Relaxed surfaces of HfV2O6 (C2/m)

Miller indices refer to the conventional cell with roughly a = 10.5 Å, b = 3.4 Å, c = 7.2 Å, beta = 96.2°. A slab's termination, or an adsorbate's site, needn't be the most stable one. Unless it was free, the lattice is the bulk crystal's, which may come from another functional.

A (001) slab with H2O added as an adsorbate (2 H, 6 Hf, 37 O and 12 V atoms), relaxed in r2SCAN+U with the first 18 atoms held:
57
Lattice="-5.0778 5.1648 0 -5.0778 -5.1648 0 0 0 27.6142" pbc="T T F"
O -6.79 -1.928 6.148
O -3.405 -1.928 6.148
O -5.098 3.236 6.146
V -5.191 -2.253 6.8
V -6.884 2.912 6.799
V -3.499 2.912 6.799
O -5.059 -3.799 7.535
O -6.751 1.365 7.534
O -3.367 1.366 7.535
O -8.475 -0.983 8.16
O -5.089 -0.983 8.161
O -1.704 -0.983 8.16
Hf -6.782 0.007 9.029
Hf -3.396 0.007 9.031
Hf -0.011 0.007 9.031
O -8.469 0.902 9.898
O -5.085 0.902 9.898
O -1.699 0.902 9.898
O -6.766 -1.466 10.497
O -3.382 -1.482 10.536
O -5.108 3.685 10.53
V -3.39 -2.957 11.325
V -6.769 -2.939 11.288
V -5.095 2.207 11.315
O -5.077 -3.598 11.844
O -3.389 1.59 11.822
O -6.789 1.509 11.851
O -6.774 -2.546 13.199
O -3.394 -2.599 13.337
O -5.086 2.523 13.28
V -5.131 -3.255 13.796
V -6.774 1.785 13.792
V -3.349 1.927 13.776
O -3.292 0.359 14.388
O -5.161 -4.798 14.451
O -6.789 0.328 14.594
O -6.739 3.047 15.213
O -3.329 3.163 15.248
O -5.18 -2.015 15.261
Hf -3.39 -1.153 15.77
Hf -5.061 4.041 15.901
Hf -6.763 -0.874 16.369
O -4.813 0.011 16.698
O -1.736 -0.121 16.797
O -8.683 0.016 16.801
O -3.4 -2.413 17.52
O -6.821 -2.397 17.634
O -5.101 2.802 17.567
V -4.911 1.202 18.087
O -6.703 0.47 18.175
V -1.69 1.097 18.151
V -8.485 1.233 18.184
O -5.178 -4.339 18.892
O -3.377 0.86 18.929
O -8.193 1.27 20.281
H -7.537 0.592 20.487
H -9.075 0.931 20.516

A (001) slab with H2O added as an adsorbate (2 H, 6 Hf, 37 O and 12 V atoms), relaxed in r2SCAN+U with the first 18 atoms held:
57
Lattice="-5.0778 5.1648 0 -5.0778 -5.1648 0 0 0 27.6142" pbc="T T F"
O -6.79 -1.928 6.148
O -3.405 -1.928 6.148
O -5.098 3.236 6.146
V -5.191 -2.253 6.8
V -6.884 2.912 6.799
V -3.499 2.912 6.799
O -5.059 -3.799 7.535
O -6.751 1.365 7.534
O -3.367 1.366 7.535
O -8.475 -0.983 8.16
O -5.089 -0.983 8.161
O -1.704 -0.983 8.16
Hf -6.782 0.007 9.029
Hf -3.396 0.007 9.031
Hf -0.011 0.007 9.031
O -8.469 0.902 9.898
O -5.085 0.902 9.898
O -1.699 0.902 9.898
O -6.77 -1.467 10.496
O -3.385 -1.482 10.532
O -5.101 3.683 10.531
V -3.393 -2.954 11.324
V -6.773 -2.94 11.288
V -5.09 2.206 11.318
O -5.078 -3.596 11.846
O -3.387 1.576 11.825
O -6.791 1.526 11.858
O -6.777 -2.54 13.194
O -3.4 -2.575 13.335
O -5.079 2.523 13.281
V -5.134 -3.237 13.796
V -6.778 1.824 13.795
V -3.344 1.917 13.782
O -3.274 0.364 14.408
O -5.14 -4.77 14.471
O -6.826 0.368 14.611
O -6.73 3.093 15.198
O -5.204 -1.994 15.254
O -3.316 3.174 15.254
Hf -3.412 -1.19 15.801
Hf -5.024 4.06 15.902
Hf -6.778 -0.816 16.358
O -4.796 0.047 16.676
O -1.739 -0.101 16.822
O -8.717 -0.025 16.902
O -3.392 -2.405 17.505
O -6.81 -2.365 17.648
O -5.119 2.808 17.556
O -6.676 0.487 18.093
V -1.819 1.146 18.083
V -4.934 1.221 18.08
V -8.422 1.262 18.286
O -3.401 0.857 18.947
O -5.249 -4.269 18.971
H -5.145 -4.186 19.929
O -8.2 1.314 20.129
H -7.321 1.086 20.443

A (001) slab (6 Hf, 36 O and 12 V atoms), relaxed in r2SCAN+U with the first 18 atoms held:
54
Lattice="-5.0778 5.1648 0 -5.0778 -5.1648 0 0 0 27.6142" pbc="T T F"
O -6.79 -1.928 6.148
O -3.405 -1.928 6.148
O -5.098 3.236 6.146
V -5.191 -2.253 6.8
V -6.884 2.912 6.799
V -3.499 2.912 6.799
O -5.059 -3.799 7.535
O -6.751 1.365 7.534
O -3.367 1.366 7.535
O -8.475 -0.983 8.16
O -5.089 -0.983 8.161
O -1.704 -0.983 8.16
Hf -6.782 0.007 9.029
Hf -3.396 0.007 9.031
Hf -0.011 0.007 9.031
O -8.469 0.902 9.898
O -5.085 0.902 9.898
O -1.699 0.902 9.898
O -6.777 -1.467 10.494
O -3.378 -1.483 10.532
O -5.101 3.682 10.532
V -3.389 -2.957 11.321
V -6.777 -2.937 11.287
V -5.09 2.208 11.321
O -5.085 -3.587 11.838
O -3.391 1.58 11.836
O -6.778 1.514 11.856
O -6.777 -2.522 13.195
O -3.396 -2.608 13.304
O -5.081 2.553 13.301
V -5.134 -3.226 13.789
V -6.777 1.811 13.793
V -3.343 1.939 13.787
O -5.183 -4.772 14.438
O -3.293 0.392 14.434
O -6.777 0.365 14.618
O -6.775 3.104 15.188
O -5.167 -1.982 15.26
O -3.311 3.181 15.26
Hf -3.41 -1.126 15.839
Hf -5.064 4.04 15.843
Hf -6.776 -0.84 16.393
O -8.704 0.043 16.745
O -4.847 0.041 16.746
O -1.701 -0.091 16.843
O -3.36 -2.36 17.525
O -5.115 2.807 17.529
O -6.777 -2.375 17.656
V -8.587 1.239 18.127
V -4.964 1.239 18.128
O -6.776 0.526 18.189
V -1.698 1.123 18.17
O -5.101 -4.261 18.912
O -3.374 0.906 18.913

A (001) slab with NH3 added as an adsorbate (3 H, 6 Hf, 1 N, 36 O and 12 V atoms), relaxed in r2SCAN+U with the first 18 atoms held:
58
Lattice="-5.0778 5.1648 0 -5.0778 -5.1648 0 0 0 27.6142" pbc="T T F"
O -6.79 -1.928 6.148
O -3.405 -1.928 6.148
O -5.098 3.236 6.146
V -5.191 -2.253 6.8
V -6.884 2.912 6.799
V -3.499 2.912 6.799
O -5.059 -3.799 7.535
O -6.751 1.365 7.534
O -3.367 1.366 7.535
O -8.475 -0.983 8.16
O -5.089 -0.983 8.161
O -1.704 -0.983 8.16
Hf -6.782 0.007 9.029
Hf -3.396 0.007 9.031
Hf -0.011 0.007 9.031
O -8.469 0.902 9.898
O -5.085 0.902 9.898
O -1.699 0.902 9.898
O -6.758 -1.465 10.497
O -3.384 -1.483 10.539
O -5.114 3.687 10.529
V -3.391 -2.957 11.329
V -6.764 -2.938 11.287
V -5.099 2.208 11.312
O -5.072 -3.606 11.849
O -3.388 1.602 11.813
O -6.795 1.508 11.853
O -6.771 -2.552 13.196
O -5.089 2.516 13.27
O -3.394 -2.593 13.357
V -5.132 -3.269 13.802
V -6.772 1.78 13.795
V -3.35 1.933 13.768
O -3.288 0.359 14.366
O -5.151 -4.806 14.469
O -6.791 0.323 14.599
O -6.723 3.04 15.212
O -5.192 -2.019 15.251
O -3.332 3.151 15.25
Hf -3.389 -1.162 15.723
Hf -5.056 4.036 15.934
Hf -6.763 -0.882 16.372
O -4.808 -0.008 16.689
O -1.736 -0.132 16.797
O -8.665 -0.017 16.824
O -3.408 -2.43 17.452
O -6.819 -2.41 17.642
O -5.094 2.784 17.596
V -4.892 1.171 18.085
O -6.691 0.474 18.194
V -1.659 1.09 18.155
V -8.467 1.25 18.187
O -5.148 -4.351 18.885
O -3.362 0.804 18.934
H -2.84 -2.165 20.123
N -8.103 2.004 20.2
H -3.874 -3.291 20.738
H -7.327 1.567 20.682

A (001) slab with NH3 added as an adsorbate (3 H, 6 Hf, 1 N, 36 O and 12 V atoms), relaxed in r2SCAN+U with the first 18 atoms held:
58
Lattice="-5.0778 5.1648 0 -5.0778 -5.1648 0 0 0 27.6142" pbc="T T F"
O -6.79 -1.928 6.148
O -3.405 -1.928 6.148
O -5.098 3.236 6.146
V -5.191 -2.253 6.8
V -6.884 2.912 6.799
V -3.499 2.912 6.799
O -5.059 -3.799 7.535
O -6.751 1.365 7.534
O -3.367 1.366 7.535
O -8.475 -0.983 8.16
O -5.089 -0.983 8.161
O -1.704 -0.983 8.16
Hf -6.782 0.007 9.029
Hf -3.396 0.007 9.031
Hf -0.011 0.007 9.031
O -8.469 0.902 9.898
O -5.085 0.902 9.898
O -1.699 0.902 9.898
O -6.768 -1.465 10.497
O -3.384 -1.482 10.534
O -5.104 3.685 10.532
V -3.392 -2.954 11.325
V -6.771 -2.939 11.285
V -5.091 2.206 11.316
O -5.076 -3.599 11.843
O -3.387 1.578 11.819
O -6.792 1.525 11.856
O -6.775 -2.549 13.192
O -3.401 -2.583 13.345
O -5.078 2.513 13.281
V -5.136 -3.254 13.792
V -6.776 1.811 13.796
V -3.342 1.906 13.776
O -3.269 0.349 14.39
O -5.137 -4.791 14.46
O -6.822 0.351 14.603
O -6.724 3.075 15.2
O -5.211 -2.016 15.254
O -3.312 3.154 15.254
Hf -3.417 -1.208 15.773
Hf -5.016 4.048 15.901
Hf -6.779 -0.829 16.358
O -4.788 0.037 16.661
O -1.736 -0.104 16.801
O -8.714 -0.041 16.898
O -3.385 -2.399 17.493
O -5.122 2.803 17.562
O -6.806 -2.375 17.657
O -6.668 0.479 18.075
V -1.816 1.128 18.06
V -4.93 1.209 18.067
V -8.4 1.272 18.284
O -3.399 0.852 18.943
O -5.241 -4.29 18.951
H -5.173 -4.529 19.88
N -8.061 1.357 20.157
H -7.137 1.233 20.544
H -3.569 -3.306 20.811

A (001) slab with NH3 added as an adsorbate (3 H, 6 Hf, 1 N, 36 O and 12 V atoms), relaxed in r2SCAN+U with the first 18 atoms held:
58
Lattice="-5.0778 5.1648 0 -5.0778 -5.1648 0 0 0 27.6142" pbc="T T F"
O -6.79 -1.928 6.148
O -3.405 -1.928 6.148
O -5.098 3.236 6.146
V -5.191 -2.253 6.8
V -6.884 2.912 6.799
V -3.499 2.912 6.799
O -5.059 -3.799 7.535
O -6.751 1.365 7.534
O -3.367 1.366 7.535
O -8.475 -0.983 8.16
O -5.089 -0.983 8.161
O -1.704 -0.983 8.16
Hf -6.782 0.007 9.029
Hf -3.396 0.007 9.031
Hf -0.011 0.007 9.031
O -8.469 0.902 9.898
O -5.085 0.902 9.898
O -1.699 0.902 9.898
O -6.762 -1.481 10.503
O -3.394 -1.486 10.52
O -5.1 3.684 10.502
V -3.393 -2.952 11.325
V -6.767 -2.946 11.305
V -5.095 2.219 11.304
O -5.078 -3.614 11.876
O -6.783 1.555 11.875
O -3.392 1.597 11.852
O -6.775 -2.514 13.227
O -5.086 2.655 13.225
O -3.392 -2.519 13.286
V -5.097 -3.193 13.814
V -6.764 1.977 13.811
V -3.392 2.041 13.778
O -3.395 0.535 14.528
O -5.087 -4.637 14.641
O -6.772 0.528 14.636
O -5.134 -1.869 15.208
O -6.728 3.299 15.204
O -3.39 3.324 15.223
Hf -3.391 -0.978 15.894
Hf -6.799 -0.952 16.156
Hf -5.06 4.2 16.175
O -5.005 -0.005 16.92
O -1.782 -0.006 16.924
O -8.462 0.032 17.029
O -3.397 -2.398 17.446
O -6.819 -2.312 17.617
O -5.059 2.854 17.617
V -5.044 1.223 18.293
V -1.704 1.242 18.281
V -8.457 1.398 18.376
O -5.169 -4.249 18.933
O -6.681 0.932 18.934
O -3.394 0.975 19.043
H -3.35 -1.572 19.942
N -3.363 -2.553 20.212
H -4.18 -2.708 20.79
H -7.605 2.419 20.751

A (001) slab (6 Hf, 36 O and 12 V atoms), relaxed in r2SCAN+U with the first 18 atoms held:
54
Lattice="-5.0778 5.1648 0 -5.0778 -5.1648 0 0 0 27.6142" pbc="T T F"
O -6.79 -1.928 6.148
O -3.405 -1.928 6.148
O -5.098 3.236 6.146
V -5.191 -2.253 6.8
V -6.884 2.912 6.799
V -3.499 2.912 6.799
O -5.059 -3.799 7.535
O -6.751 1.365 7.534
O -3.367 1.366 7.535
O -8.475 -0.983 8.16
O -5.089 -0.983 8.161
O -1.704 -0.983 8.16
Hf -6.782 0.007 9.029
Hf -3.396 0.007 9.031
Hf -0.011 0.007 9.031
O -8.469 0.902 9.898
O -5.085 0.902 9.898
O -1.699 0.902 9.898
O -6.778 -1.483 10.507
O -3.393 -1.483 10.508
O -5.086 3.681 10.506
V -6.778 -2.948 11.312
V -3.392 -2.948 11.312
V -5.085 2.217 11.312
O -5.085 -3.596 11.869
O -6.777 1.568 11.87
O -3.392 1.568 11.87
O -6.778 -2.509 13.242
O -3.392 -2.511 13.244
O -5.085 2.657 13.242
V -5.085 -3.159 13.801
V -6.776 2.006 13.801
V -3.392 2.007 13.801
O -5.085 -4.625 14.603
O -6.772 0.541 14.604
O -3.392 0.542 14.606
O -5.086 -1.845 15.217
O -6.778 3.321 15.215
O -3.392 3.323 15.213
Hf -6.774 -0.948 16.083
Hf -3.389 -0.949 16.082
Hf -5.081 4.217 16.082
O -8.465 0.044 16.949
O -5.08 0.04 16.954
O -1.694 0.042 16.95
O -6.806 -2.307 17.579
O -3.417 -2.306 17.579
O -5.111 2.857 17.577
V -8.364 1.31 18.312
V -4.979 1.311 18.314
V -1.595 1.31 18.313
O -5.072 -4.182 18.961
O -6.765 0.982 18.964
O -3.38 0.984 18.966
